Relaxed surfaces of RbLa2C6O6N6Cl (P63/m)

Miller indices refer to the conventional cell with roughly a = 6.8 Å, c = 14.6 Å. A slab's termination, or an adsorbate's site, needn't be the most stable one. Unless it was free, the lattice is the bulk crystal's, which may come from another functional.

A (0001) slab (12 C, 2 Cl, 4 La, 12 N, 12 O and 2 Rb atoms), relaxed in r2SCAN+rVV10 with the first 12 atoms held:
44
Lattice="6.7657 0 0 -3.3828 5.8593 0 0 0 28.2027" pbc="T T F"
La 0 3.906 12.31
O 4.217 0.473 12.788
O 1.684 1.971 12.788
O 4.248 3.416 12.788
C 5.474 0.267 12.972
C 0.877 0.985 12.972
N -0.437 1.301 13.019
C 3.797 4.608 12.972
N 2.474 4.83 13.019
N -2.037 5.587 13.019
Rb 3.383 1.953 15.184
Cl 0 3.906 15.184
Cl 3.383 1.953 7.915
Rb 0 3.906 8.057
N 5.422 0.274 10.121
N 0.909 1.027 10.121
N 3.817 4.559 10.121
C -0.412 1.251 10.167
C 2.506 4.877 10.167
C -2.093 5.591 10.167
O -0.858 2.447 10.336
O 1.693 3.893 10.336
O -0.835 5.379 10.336
La 3.383 1.953 10.779
N -0.431 1.303 17.341
N 2.47 4.834 17.341
N -2.039 5.581 17.341
C 5.478 0.271 17.388
C 0.879 0.98 17.388
C 3.792 4.608 17.388
O 4.219 0.484 17.569
O 1.692 1.963 17.569
O 4.237 3.412 17.569
La 0 3.906 18.097
La 3.383 1.953 19.461
O -0.892 2.429 19.995
O 1.725 3.872 19.995
O -0.833 5.417 19.995
C -0.423 1.253 20.21
C 2.509 4.867 20.21
C -2.086 5.599 20.21
N 5.415 0.265 20.263
N 0.905 1.037 20.263
N 3.829 4.557 20.263

A (0001) slab (24 C, 4 Cl, 8 La, 24 N, 24 O and 4 Rb atoms), relaxed in r2SCAN+rVV10:
88
Lattice="6.7657 0 0 0 11.7185 0 0 0 30.3671" pbc="T T F"
Cl 0.024 8.148 7.908
Rb 3.527 9.299 8.023
N 5.418 0.31 10.063
N 0.916 1.066 10.102
C 6.353 1.294 10.15
N 3.821 4.52 10.091
C 4.68 5.557 10.131
N 4.278 6.856 10.067
C 2.505 4.832 10.176
N 2.03 6.089 10.162
C 2.96 7.063 10.179
N 0.434 10.457 10.161
C 5.888 10.772 10.164
C 1.292 11.486 10.153
O 5.926 5.377 10.345
O 2.559 11.276 10.287
O 5.886 2.463 10.375
O 1.72 3.84 10.388
O 2.517 8.263 10.373
O 5.075 9.789 10.351
La 6.759 7.807 10.731
La 3.386 1.966 10.94
La 6.765 3.932 12.286
La 3.37 9.755 12.312
O 5.057 7.833 12.743
O 4.215 0.477 12.8
O 1.684 1.971 12.81
O 4.234 3.419 12.815
O 0.827 6.345 12.795
O 0.855 9.273 12.772
C 5.476 0.266 12.98
C 0.873 0.982 12.976
N 6.327 1.302 13.025
C 3.786 4.619 12.984
N 2.466 4.841 13.037
N 4.721 5.592 13.008
C 2.081 6.138 12.981
C 4.253 6.851 12.953
N 2.942 7.169 13.023
C 0.409 10.462 12.962
N 5.851 10.69 13.026
N 1.34 11.445 13.005
Rb 6.744 7.825 15.143
Rb 3.361 1.966 15.224
Cl 6.751 3.91 15.186
Cl 3.368 9.769 15.181
N 6.324 1.31 17.344
N 2.468 4.83 17.342
N 2.944 7.161 17.342
N 5.849 10.7 17.33
C 5.464 0.279 17.386
C 0.871 0.992 17.414
C 3.792 4.602 17.405
N 4.723 5.585 17.362
C 2.093 6.125 17.387
C 4.255 6.841 17.391
C 0.403 10.478 17.383
N 1.338 11.452 17.359
O 4.21 0.486 17.572
O 1.674 1.973 17.624
O 4.238 3.414 17.595
O 0.832 6.336 17.567
O 5.067 7.83 17.558
O 0.851 9.279 17.552
La 6.753 3.896 18.055
La 3.382 9.792 18.081
La 0.003 7.825 19.427
La 3.376 1.948 19.636
O 5.9 2.404 19.994
O 1.692 3.93 20.016
O 2.503 8.323 19.992
O 5.103 9.699 19.979
O 2.543 11.236 20.022
O 5.942 5.417 20.08
N 5.413 0.23 20.205
C 6.342 1.204 20.188
N 3.817 4.598 20.206
C 2.505 4.912 20.203
C 4.675 5.627 20.214
C 2.97 7.153 20.217
C 5.888 10.692 20.191
C 1.297 11.416 20.236
N 0.895 0.996 20.3
N 2.035 6.169 20.304
N 4.299 6.926 20.266
N 0.438 10.379 20.276
Rb 0.144 3.44 22.344
Cl 3.407 2.288 22.459
